Relaxed surfaces of AgAlTe2 (I-42d)

Miller indices refer to the conventional cell with roughly a = 6.3 Å, c = 11.8 Å. A slab's termination, or an adsorbate's site, needn't be the most stable one. Unless it was free, the lattice is the bulk crystal's, which may come from another functional.

A (110) slab (4 Ag, 4 Al and 8 Te atoms), relaxed in r2SCAN with the first 8 atoms held:
16
Lattice="7.5411 0 0 -2.1474 7.2289 0 0 0 21.3629" pbc="T T F"
Te -0.996 6.246 9.455
Ag 3.771 0 9.554
Al -1.074 3.614 9.554
Te 3.967 2.79 9.653
Te 0.197 2.79 11.71
Ag 0 0 11.809
Al 2.697 3.614 11.809
Te 2.775 6.246 11.908
Te 2.646 6.573 6.956
Te -0.083 2.659 7.337
Ag 2.268 4.083 7.928
Al 6.916 0.184 7.966
Al 3.145 0.184 13.397
Ag 6.039 4.083 13.435
Te 3.688 2.659 14.026
Te -1.125 6.573 14.407

A (110) slab with CO added as an adsorbate (4 Ag, 4 Al, 1 C, 1 O and 8 Te atoms), relaxed in r2SCAN with the first 8 atoms held:
18
Lattice="7.5411 0 0 -2.1474 7.2289 0 0 0 21.3629" pbc="T T F"
Te 2.646 6.573 5.706
Te -0.083 2.659 6.087
Al 6.916 0.184 6.716
Ag 2.268 4.083 6.678
Te -0.996 6.246 8.205
Ag 3.771 0 8.304
Al -1.074 3.614 8.304
Te 3.967 2.79 8.403
Te 0.205 2.717 10.433
Al 2.69 3.625 10.567
Te 2.84 6.281 10.63
Ag -1.912 7.027 10.784
Ag 6.178 4.168 12.155
Al 3.463 0.187 12.434
Te 3.78 2.769 12.786
Te -0.91 6.57 13.326
C 2.454 6.778 14.056
O 2.983 6.346 14.953

A (110) slab with CO added as an adsorbate (4 Ag, 4 Al, 1 C, 1 O and 8 Te atoms), relaxed in r2SCAN with the first 8 atoms held:
18
Lattice="7.5411 0 0 -2.1474 7.2289 0 0 0 21.3629" pbc="T T F"
Te 2.646 6.573 5.706
Te -0.083 2.659 6.087
Al 6.916 0.184 6.716
Ag 2.268 4.083 6.678
Te -0.996 6.246 8.205
Ag 3.771 0 8.304
Al -1.074 3.614 8.304
Te 3.967 2.79 8.403
Te 0.212 2.787 10.435
Al 2.711 3.655 10.56
Te 2.9 6.3 10.663
Ag -1.754 7.191 10.787
Al 3.149 0.117 12.101
Te 3.649 2.6 12.762
Ag 6.376 3.561 12.753
Te -0.967 6.307 13.266
C -0.263 2.641 14.521
O 0.094 2.554 15.589

A (110) slab (4 Ag, 4 Al and 8 Te atoms), relaxed in r2SCAN with the first 8 atoms held:
16
Lattice="7.5411 0 0 -2.1474 7.2289 0 0 0 21.3629" pbc="T T F"
Te 2.646 6.573 5.706
Te -0.083 2.659 6.087
Al 6.916 0.184 6.716
Ag 2.268 4.083 6.678
Te -0.996 6.246 8.205
Ag 3.771 0 8.304
Al -1.074 3.614 8.304
Te 3.967 2.79 8.403
Te 0.209 2.738 10.425
Al 2.693 3.65 10.561
Te 2.891 6.297 10.648
Ag -1.771 7.08 10.816
Al 3.219 0.18 12.134
Ag 6.099 4.045 12.19
Te 3.696 2.673 12.765
Te -0.903 6.443 13.351

A (110) slab with H added as an adsorbate (4 Ag, 4 Al, 1 H and 8 Te atoms, net moment 1 μB), relaxed in r2SCAN with the first 8 atoms held:
17
Lattice="7.5411 0 0 -2.1474 7.2289 0 0 0 21.3629" pbc="T T F"
Te 2.646 6.573 5.706
Te -0.083 2.659 6.087
Al 6.916 0.184 6.716
Ag 2.268 4.083 6.678
Te -0.996 6.246 8.205
Ag 3.771 0 8.304
Al -1.074 3.614 8.304
Te 3.967 2.79 8.403
Te 0.231 2.771 10.44
Al 2.783 3.628 10.624
Te 2.869 6.267 10.592
Ag -1.969 7.159 10.693
Ag 6.041 3.764 12.306
Al 1.764 7.221 12.81
Te 3.634 2.655 12.882
Te -0.686 6.269 12.916
H 2.646 6.857 14.069

A (110) slab with H added as an adsorbate (4 Ag, 4 Al, 1 H and 8 Te atoms), relaxed in r2SCAN with the first 8 atoms held:
17
Lattice="7.5411 0 0 -2.1474 7.2289 0 0 0 21.3629" pbc="T T F"
Te 2.646 6.573 5.706
Te -0.083 2.659 6.087
Al 6.916 0.184 6.716
Ag 2.268 4.083 6.678
Te -0.996 6.246 8.205
Ag 3.771 0 8.304
Al -1.074 3.614 8.304
Te 3.967 2.79 8.403
Te 0.21 2.881 10.469
Al 2.767 3.692 10.606
H 2.191 0.517 10.652
Te 2.996 6.353 10.679
Ag -1.769 7.155 10.894
Al 3.118 0.252 12.019
Ag 6.032 4.071 12.262
Te 3.675 2.704 12.836
Te -0.853 6.395 13.48

A (110) slab with H added as an adsorbate (4 Ag, 4 Al, 1 H and 8 Te atoms, net moment 0.8 μB), relaxed in r2SCAN with the first 8 atoms held:
17
Lattice="7.5411 0 0 -2.1474 7.2289 0 0 0 21.3629" pbc="T T F"
Te 2.646 6.573 5.706
Te -0.083 2.659 6.087
Al 6.916 0.184 6.716
Ag 2.268 4.083 6.678
Te -0.996 6.246 8.205
Ag 3.771 0 8.304
Al -1.074 3.614 8.304
Te 3.967 2.79 8.403
H 2.553 1.305 10.548
Te 0.023 2.711 10.518
Te 2.765 6.05 10.586
Al 2.664 3.175 10.707
Ag 5.403 7.007 10.791
Al 3.242 0.449 11.788
Ag 5.862 4.186 12.088
Te 3.742 2.72 13.047
Te -0.749 6.484 13.146
